Relaxed structures from a DFT study of Mg on Ga's site at the Ga core of the perfect 60° dislocation in GaAs (F-43m)

They can include metastable forms and reference structures, such as a clean host or a free molecule. Learned potentials proposed many of the starting structures, and made any amorphous part.

The defect in the dipole's cell (As288Ga287Mg, charge +1), relaxed in r2SCAN:
576
Lattice="18.9511 -19.7375 -0.8986 22.6495 19.7375 0.508 0 0 16.0337" pbc="T T T"
As 24.828 -0.434 -0.231
As 22.996 -3.709 0.009
Ga 18.332 -2.875 -0.012
Ga 25.301 -2.876 0.016
Ga 23.179 -6.174 0.135
As 16.091 -3.748 0.079
As 20.646 -16.861 0.214
Ga 23.024 -16.024 0.207
As 23.19 -13.558 0.236
Ga 25.555 -12.763 0.248
As 25.607 -10.274 0.226
Ga 20.928 -9.453 0.22
As 20.87 -6.991 0.158
As 27.959 -6.92 0.196
Ga 16.267 -6.19 0.219
As 30.344 -3.435 0.158
Ga 16.121 -16.038 0.269
As 16.277 -13.582 0.333
Ga 18.58 -12.742 0.267
As 18.623 -10.285 0.268
Ga 27.955 -9.436 0.262
Ga 30.306 -5.983 0.252
Ga 14.07 -9.478 0.388
As 14.01 -7.055 0.389
Ga 11.642 -3.011 0.408
As 11.135 -0.638 0.381
As 11.785 -10.284 0.519
Ga 32.939 -2.76 0.485
Ga 9.474 -6.366 0.622
As 7.162 -7.048 0.728
As 9.47 -3.984 0.749
As 40.436 -0.435 0.672
As 33.515 -0.315 0.741
Ga 35.918 0.437 0.692
As 36.462 2.866 0.846
Ga 5.172 -2.852 0.878
Ga 32.136 3.986 1.029
Ga 34.445 7.048 0.97
As 5.709 -0.437 1.074
Ga 8.131 0.338 1.068
Ga 1.199 0.44 1.052
As 8.821 2.747 1.137
As 32.128 6.372 1.078
As 29.906 3.112 1.162
As 11.315 6.006 1.246
Ga 27.567 7.07 1.249
Ga 29.815 10.282 1.169
Ga 11.356 3.459 1.262
Ga 13.651 6.931 1.322
As 13.658 9.45 1.266
As 27.524 9.492 1.263
Ga 25.332 13.588 1.342
Ga 25.456 3.735 1.421
As 18.406 6.151 1.406
As 25.317 6.182 1.359
Ga 20.712 6.98 1.405
As 20.67 9.443 1.376
Ga 16.006 10.266 1.351
Ga 22.974 10.279 1.352
As 16.072 12.745 1.357
As 23.03 12.737 1.381
Ga 18.426 13.559 1.398
As 25.508 16.041 1.423
As 14.442 -0.535 1.54
As 16.252 2.837 1.46
As 23.215 2.857 1.51
Ga 18.558 3.686 1.492
As 18.647 16.024 1.468
Ga 21.007 16.861 1.474
As 21.365 -0.439 1.746
Ga 16.675 0.391 1.664
Ga 23.629 0.417 1.731
As 28.281 -0.362 1.771
As 19.507 -3.713 2.017
Ga 21.787 -2.882 1.981
As 26.604 -3.656 2.052
Ga 14.925 -2.919 2.063
Ga 28.962 -2.782 2.095
Ga 30.28 0.897 2.068
Ga 19.533 -16.025 2.224
Ga 22.041 -12.733 2.24
As 22.094 -10.267 2.227
Ga 24.426 -9.452 2.22
As 17.418 -7.011 2.224
As 24.389 -6.976 2.154
Ga 19.698 -6.17 2.153
Ga 26.72 -6.137 2.175
As 17.199 -16.885 2.264
As 19.711 -13.565 2.265
Ga 15.181 -12.73 2.349
As 29.12 -10.314 2.287
Ga 17.484 -9.459 2.276
As 31.479 -6.884 2.294
As 15.199 -10.294 2.378
Ga 12.87 -6.261 2.409
Ga 33.861 -6.124 2.448
As 12.742 -3.849 2.394
Ga 10.639 -9.519 2.545
As 34.025 -3.638 2.522
As 10.612 -7.12 2.601
Ga 36.459 -2.868 2.571
As 36.972 -0.431 2.695
Ga 39.35 0.415 2.682
Ga 6.074 -6.205 2.755
Ga 8.461 -3.089 2.793
Ga 32.583 0.723 2.786
As 6.161 -3.775 2.859
Ga 35.463 3.787 2.865
As 33.173 3.084 2.992
As 35.54 6.211 2.953
As 9.047 -0.723 3.093
As 2.277 -0.414 3.051
Ga 4.651 0.44 3.078
As 5.205 2.866 3.108
Ga 7.653 3.626 3.135
Ga 30.995 7.122 3.103
Ga 28.769 3.899 3.183
As 7.761 6.116 3.159
As 28.719 6.307 3.24
Ga 10.141 6.896 3.229
As 30.963 9.522 3.156
As 12.667 2.712 3.305
As 24.114 9.452 3.35
Ga 12.492 10.325 3.25
Ga 26.395 10.303 3.282
As 26.428 12.74 3.33
Ga 13.143 0.245 3.422
As 26.603 2.906 3.434
Ga 14.988 3.642 3.421
As 14.879 6.125 3.351
As 21.884 6.156 3.414
Ga 17.209 6.962 3.398
Ga 24.165 7.001 3.366
As 17.184 9.436 3.362
Ga 19.51 10.261 3.381
As 19.577 12.727 3.399
Ga 21.904 13.562 3.396
Ga 24.442 16.889 3.444
As 19.767 2.855 3.521
Ga 22.045 3.699 3.498
As 22.113 16.022 3.467
As 17.895 -0.441 3.715
Ga 20.161 0.409 3.709
Ga 27.056 0.487 3.728
As 24.828 -0.435 3.778
As 23.012 -3.707 4.01
Ga 18.327 -2.876 3.996
Ga 25.326 -2.875 4.014
Ga 23.182 -6.172 4.141
As 16.087 -3.75 4.086
As 20.644 -16.86 4.221
Ga 23.023 -16.023 4.215
As 23.19 -13.557 4.244
As 25.608 -10.272 4.234
Ga 20.929 -9.453 4.228
As 20.872 -6.99 4.165
As 27.96 -6.919 4.206
Ga 16.266 -6.191 4.227
As 30.338 -3.438 4.186
Ga 16.118 -16.04 4.279
As 16.275 -13.583 4.341
Ga 25.556 -12.762 4.257
Ga 18.579 -12.743 4.276
As 18.624 -10.285 4.276
Ga 27.957 -9.436 4.272
Ga 30.308 -5.993 4.271
Ga 14.068 -9.481 4.396
As 14.009 -7.057 4.397
Ga 11.641 -3.01 4.417
As 11.136 -0.638 4.391
As 11.784 -10.29 4.526
Ga 32.88 -2.744 4.501
Ga 9.474 -6.365 4.631
As 7.161 -7.045 4.738
As 40.43 -0.436 4.678
Ga 35.907 0.436 4.71
As 9.469 -3.983 4.758
As 33.497 -0.318 4.76
Ga 5.178 -2.852 4.888
As 36.457 2.864 4.854
Ga 32.143 3.964 5.025
Ga 34.443 7.041 4.976
As 5.715 -0.436 5.083
Ga 8.138 0.34 5.076
Ga 1.197 0.44 5.059
As 8.823 2.75 5.145
As 32.13 6.354 5.081
As 29.908 3.1 5.169
Ga 29.812 10.286 5.179
Ga 11.358 3.459 5.271
As 11.316 6.006 5.254
Ga 13.653 6.927 5.331
Ga 27.564 7.071 5.26
As 13.659 9.446 5.278
As 27.522 9.493 5.273
Ga 25.455 3.734 5.433
As 18.409 6.145 5.415
As 25.315 6.181 5.369
Ga 20.714 6.978 5.414
As 20.672 9.44 5.385
Ga 16.005 10.268 5.354
Ga 22.976 10.277 5.361
As 23.034 12.735 5.39
As 16.068 12.755 5.359
Ga 18.427 13.554 5.404
Ga 25.335 13.588 5.351
As 25.516 16.041 5.433
As 14.441 -0.536 5.549
As 16.252 2.837 5.469
As 23.214 2.856 5.518
Ga 18.558 3.682 5.501
As 18.632 16.021 5.471
Ga 21.002 16.86 5.476
Ga 16.674 0.391 5.672
Ga 23.626 0.415 5.74
As 21.362 -0.439 5.753
As 28.28 -0.369 5.785
As 19.507 -3.714 6.019
Ga 21.787 -2.883 5.98
As 26.602 -3.658 6.061
Ga 14.925 -2.92 6.072
Ga 28.96 -2.787 6.132
Ga 30.274 0.891 6.1
Ga 19.532 -16.026 6.232
Ga 22.04 -12.734 6.248
As 22.093 -10.268 6.235
Ga 24.425 -9.453 6.228
As 17.417 -7.011 6.232
As 24.388 -6.977 6.161
Ga 19.697 -6.17 6.159
Ga 26.718 -6.139 6.186
As 17.197 -16.886 6.273
As 19.71 -13.566 6.274
As 29.119 -10.317 6.297
Ga 17.483 -9.46 6.284
As 31.478 -6.888 6.31
Ga 15.18 -12.731 6.358
As 15.199 -10.295 6.386
Ga 12.87 -6.262 6.417
As 12.742 -3.849 6.402
Ga 33.859 -6.128 6.459
As 34.019 -3.642 6.497
Ga 10.638 -9.52 6.551
As 10.612 -7.121 6.609
Ga 36.455 -2.87 6.58
As 36.968 -0.433 6.706
Ga 39.347 0.413 6.69
Ga 6.074 -6.204 6.765
Ga 8.461 -3.088 6.804
Ga 32.577 0.721 6.822
As 6.162 -3.774 6.87
Ga 35.462 3.786 6.878
As 33.172 3.082 7.002
As 35.54 6.21 6.961
As 9.045 -0.722 7.106
As 2.275 -0.414 7.057
Ga 4.65 0.439 7.084
As 5.204 2.866 7.115
Ga 7.653 3.625 7.143
Ga 30.995 7.118 7.104
Ga 28.772 3.893 7.192
As 7.76 6.115 7.167
As 28.719 6.303 7.247
Ga 10.14 6.895 7.238
As 30.963 9.519 7.16
As 12.667 2.711 7.314
Ga 12.491 10.322 7.262
Ga 26.394 10.303 7.292
As 26.428 12.74 7.341
Ga 13.142 0.244 7.431
As 26.604 2.902 7.442
Ga 14.988 3.64 7.43
As 14.879 6.123 7.36
As 21.883 6.156 7.425
Ga 17.209 6.96 7.403
Ga 24.163 7.002 7.376
As 17.185 9.433 7.364
As 24.114 9.452 7.36
Ga 19.51 10.26 7.387
As 19.577 12.727 7.406
Ga 21.904 13.562 7.401
Ga 24.44 16.889 7.448
As 19.767 2.855 7.532
Ga 22.045 3.698 7.507
As 22.111 16.022 7.469
As 17.895 -0.441 7.723
Ga 20.161 0.409 7.718
Ga 27.056 0.482 7.744
As 24.824 -0.435 7.785
As 22.994 -3.711 8.011
Ga 18.331 -2.876 8.003
Ga 25.3 -2.879 8.01
Ga 23.176 -6.176 8.147
As 16.09 -3.749 8.094
As 20.643 -16.862 8.229
Ga 23.022 -16.025 8.223
As 25.606 -10.276 8.243
Ga 20.927 -9.455 8.236
As 20.868 -6.992 8.172
As 27.957 -6.924 8.214
Ga 16.266 -6.191 8.235
As 30.333 -3.441 8.207
Ga 16.118 -16.041 8.29
As 16.275 -13.584 8.349
As 23.189 -13.559 8.252
Ga 25.554 -12.765 8.265
Ga 18.579 -12.744 8.284
As 18.622 -10.286 8.284
Ga 27.954 -9.44 8.283
Ga 30.302 -5.99 8.286
Ga 14.069 -9.48 8.404
As 14.009 -7.057 8.405
Ga 11.642 -3.012 8.426
As 11.136 -0.639 8.399
As 11.784 -10.288 8.533
Ga 32.923 -2.775 8.519
Ga 9.474 -6.367 8.639
As 7.161 -7.049 8.746
As 40.43 -0.437 8.685
Ga 35.91 0.432 8.729
As 9.47 -3.985 8.767
As 33.503 -0.328 8.783
Ga 5.172 -2.853 8.897
As 36.459 2.864 8.865
Ga 32.132 3.974 9.027
Ga 34.442 7.043 8.983
As 5.708 -0.438 9.092
Ga 8.13 0.337 9.085
Ga 1.195 0.438 9.065
As 32.127 6.361 9.085
As 8.82 2.746 9.153
As 29.911 3.076 9.175
Ga 29.814 10.281 9.186
Ga 11.355 3.457 9.279
As 11.315 6.004 9.263
Ga 13.651 6.927 9.34
Ga 27.566 7.069 9.267
As 13.657 9.444 9.288
As 27.523 9.491 9.281
Ga 25.456 3.735 9.44
As 18.406 6.15 9.425
As 25.316 6.182 9.376
Ga 20.712 6.98 9.422
As 20.67 9.442 9.395
Ga 16.007 10.26 9.355
Ga 22.973 10.279 9.37
As 16.072 12.737 9.357
As 23.029 12.737 9.4
Ga 18.425 13.556 9.409
Ga 25.332 13.588 9.36
As 25.508 16.041 9.442
As 16.252 2.837 9.478
As 23.215 2.855 9.527
Ga 18.557 3.686 9.51
As 18.64 16.022 9.474
Ga 21.002 16.859 9.479
As 14.443 -0.536 9.557
Ga 16.675 0.391 9.681
Ga 23.626 0.414 9.749
As 21.363 -0.44 9.763
As 28.286 -0.373 9.791
As 19.508 -3.713 10.03
As 26.55 -3.672 10.049
Ga 21.789 -2.883 9.991
Ga 14.927 -2.919 10.08
Ga 28.884 -2.816 10.12
Ga 30.304 0.866 10.119
Ga 19.53 -16.028 10.24
As 22.088 -10.272 10.243
Ga 24.419 -9.46 10.236
As 17.418 -7.01 10.24
As 24.376 -6.985 10.168
Ga 19.698 -6.17 10.168
Ga 26.703 -6.151 10.189
As 17.198 -16.89 10.282
As 19.708 -13.568 10.282
Ga 22.037 -12.738 10.256
As 29.119 -10.318 10.305
Ga 17.485 -9.458 10.292
As 31.48 -6.883 10.319
Ga 15.183 -12.727 10.365
As 15.2 -10.292 10.394
Ga 12.87 -6.262 10.426
Ga 33.874 -6.109 10.441
As 12.744 -3.85 10.411
As 34.036 -3.663 10.502
Ga 10.639 -9.521 10.56
As 10.613 -7.122 10.617
Ga 36.427 -2.884 10.572
As 36.971 -0.44 10.721
Ga 39.34 0.408 10.697
Ga 6.073 -6.205 10.773
Ga 8.461 -3.089 10.811
As 6.16 -3.775 10.878
Ga 32.615 0.737 10.859
Ga 35.463 3.795 10.885
As 33.17 3.106 10.999
As 35.541 6.218 10.968
As 9.045 -0.723 11.111
As 2.271 -0.415 11.066
Ga 4.646 0.439 11.093
As 5.202 2.865 11.124
Ga 30.996 7.117 11.114
Ga 7.651 3.624 11.152
Ga 28.777 3.889 11.194
As 7.759 6.113 11.176
Ga 10.139 6.895 11.246
As 30.964 9.518 11.169
As 12.667 2.712 11.323
As 28.721 6.299 11.252
Ga 12.489 10.332 11.269
Ga 26.394 10.303 11.299
As 26.427 12.74 11.349
Ga 13.144 0.245 11.44
As 26.606 2.904 11.449
Ga 14.988 3.642 11.438
As 14.878 6.126 11.369
As 21.883 6.157 11.432
Ga 17.207 6.969 11.415
Ga 24.164 7.002 11.383
As 17.179 9.444 11.378
As 24.113 9.453 11.368
Ga 19.506 10.266 11.396
As 19.571 12.732 11.416
Ga 21.898 13.565 11.411
As 19.767 2.856 11.54
Ga 22.046 3.699 11.515
As 22.101 16.024 11.481
Ga 24.432 16.889 11.459
As 17.896 -0.441 11.733
Ga 20.162 0.409 11.727
Ga 27.059 0.484 11.745
As 24.827 -0.435 11.793
As 22.999 -3.71 12.027
Ga 18.331 -2.876 12.012
Ga 25.307 -2.878 12.028
As 16.091 -3.749 12.103
As 20.642 -16.863 12.238
Ga 23.02 -16.028 12.231
Ga 20.929 -9.453 12.245
As 20.869 -6.991 12.182
As 27.931 -6.949 12.22
Ga 16.267 -6.191 12.244
Ga 23.178 -6.175 12.158
As 30.178 -3.482 12.163
Ga 16.13 -16.026 12.297
As 23.185 -13.563 12.261
Ga 25.549 -12.771 12.274
Ga 18.584 -12.738 12.293
As 18.625 -10.282 12.293
As 25.596 -10.286 12.251
Ga 27.94 -9.453 12.289
Ga 30.254 -5.998 12.275
As 16.282 -13.573 12.358
Ga 14.07 -9.48 12.413
As 14.01 -7.056 12.414
Ga 11.642 -3.01 12.434
As 11.135 -0.638 12.407
As 11.785 -10.287 12.543
Mg 32.734 -2.723 12.513
Ga 9.475 -6.366 12.647
As 40.427 -0.438 12.694
Ga 35.925 0.483 12.734
As 7.162 -7.048 12.754
As 9.47 -3.984 12.775
As 33.589 -0.265 12.815
Ga 5.172 -2.852 12.905
As 36.476 2.895 12.875
Ga 32.141 3.969 13.042
Ga 34.444 7.044 12.993
As 5.71 -0.436 13.099
Ga 8.134 0.34 13.093
Ga 1.192 0.437 13.075
As 32.129 6.359 13.096
As 8.822 2.749 13.162
As 29.908 3.096 13.186
Ga 29.814 10.282 13.194
Ga 11.357 3.46 13.288
As 11.316 6.008 13.272
Ga 13.652 6.934 13.348
Ga 27.567 7.069 13.272
As 13.658 9.452 13.295
As 27.524 9.491 13.287
Ga 25.456 3.735 13.445
As 18.406 6.151 13.433
As 25.316 6.182 13.384
Ga 20.712 6.982 13.43
As 20.669 9.444 13.402
Ga 16.002 10.286 13.372
Ga 22.972 10.28 13.378
As 23.028 12.739 13.407
As 16.058 12.769 13.377
Ga 18.415 13.564 13.421
Ga 25.331 13.589 13.368
As 25.508 16.042 13.45
As 16.252 2.838 13.486
As 23.215 2.856 13.534
Ga 18.558 3.686 13.518
As 18.616 16.029 13.486
Ga 20.984 16.859 13.492
As 14.442 -0.535 13.566
Ga 16.675 0.391 13.69
As 21.364 -0.439 13.771
As 28.288 -0.368 13.795
Ga 23.627 0.415 13.756
As 19.509 -3.713 14.04
Ga 21.789 -2.882 14.003
As 26.555 -3.668 14.091
Ga 14.927 -2.919 14.089
Ga 28.893 -2.809 14.12
Ga 30.304 0.879 14.092
Ga 19.533 -16.026 14.25
Ga 24.42 -9.458 14.246
As 17.418 -7.009 14.25
As 24.379 -6.983 14.18
Ga 19.699 -6.169 14.178
Ga 26.707 -6.148 14.203
As 17.202 -16.887 14.29
As 19.71 -13.566 14.291
Ga 22.039 -12.736 14.266
As 22.089 -10.271 14.253
As 29.121 -10.314 14.312
Ga 17.486 -9.457 14.302
As 31.482 -6.869 14.312
Ga 15.184 -12.726 14.375
As 15.201 -10.29 14.404
Ga 12.871 -6.261 14.434
As 12.743 -3.849 14.419
Ga 33.875 -6.09 14.494
As 34.059 -3.634 14.546
Ga 10.639 -9.519 14.569
As 10.613 -7.121 14.625
Ga 36.443 -2.878 14.615
As 36.986 -0.434 14.717
Ga 39.35 0.411 14.71
Ga 6.074 -6.205 14.781
Ga 8.461 -3.088 14.819
Ga 32.618 0.763 14.805
As 6.161 -3.775 14.885
Ga 35.463 3.798 14.897
As 33.168 3.119 15.034
As 35.543 6.22 14.98
As 9.045 -0.722 15.121
As 2.272 -0.414 15.074
Ga 4.647 0.439 15.101
As 5.203 2.866 15.133
Ga 30.997 7.117 15.123
Ga 7.652 3.625 15.161
Ga 28.771 3.897 15.203
As 7.76 6.115 15.184
As 30.964 9.518 15.177
As 12.667 2.712 15.331
As 28.719 6.306 15.261
Ga 10.14 6.898 15.255
Ga 12.49 10.342 15.274
Ga 26.395 10.302 15.307
Ga 13.143 0.246 15.448
Ga 14.988 3.643 15.446
As 14.879 6.127 15.376
As 21.884 6.157 15.44
Ga 17.207 6.969 15.421
Ga 24.165 7.002 15.391
As 17.179 9.444 15.384
As 24.113 9.453 15.375
Ga 19.506 10.266 15.405
As 19.571 12.733 15.422
As 26.427 12.739 15.356
Ga 21.898 13.566 15.42
As 19.768 2.856 15.547
As 26.604 2.906 15.457
Ga 22.046 3.7 15.522
As 22.101 16.025 15.487
Ga 24.432 16.89 15.466
As 17.897 -0.441 15.741
Ga 20.163 0.41 15.736
Ga 27.059 0.487 15.746
